Relaxed crystal structures

YbCrTeO6 (P-31c), relaxed in r2SCAN+U:
{"group": "P-31c", "cell": {"a": 5.105, "c": 9.587}, "sites": [["Yb", "2b", 0, 0, 0], ["Cr", "2c", "1/3", "2/3", 0.25], ["Te", "2d", "2/3", "1/3", 0.25], ["O", "12i", -0.0079, 0.3554, 0.139]]}

Rb3Cr4O12 (R3), relaxed in r2SCAN+U:
{"group": "R3", "cell": {"a": 9.51, "c": 11.897}, "sites": [["Cr", "3a", 0, 0, 0], ["Cr", "9b", 0.3005, 0.2245, 0.2105], ["O", "9b", 0.2026, 0.1207, 0.0933], ["O", "9b", 0.4745, 0.2189, 0.229], ["O", "9b", 0.188, 0.1401, 0.3165], ["O", "9b", 0.3409, 0.4104, 0.2055], ["Rb", "9b", 0.1048, 0.3732, 0.364]]}

Tl3Cr4O12 (R3), relaxed in r2SCAN+U:
{"group": "R3", "cell": {"a": 9.513, "c": 11.827}, "sites": [["Cr", "3a", 0, 0, 0], ["Cr", "9b", 0.2925, 0.2154, 0.2121], ["O", "9b", 0.2011, 0.1062, 0.0946], ["O", "9b", 0.475, 0.2286, 0.2284], ["O", "9b", 0.1864, 0.1266, 0.3217], ["O", "9b", 0.3127, 0.3944, 0.2076], ["Tl", "9b", 0.1105, 0.35, 0.3895]]}
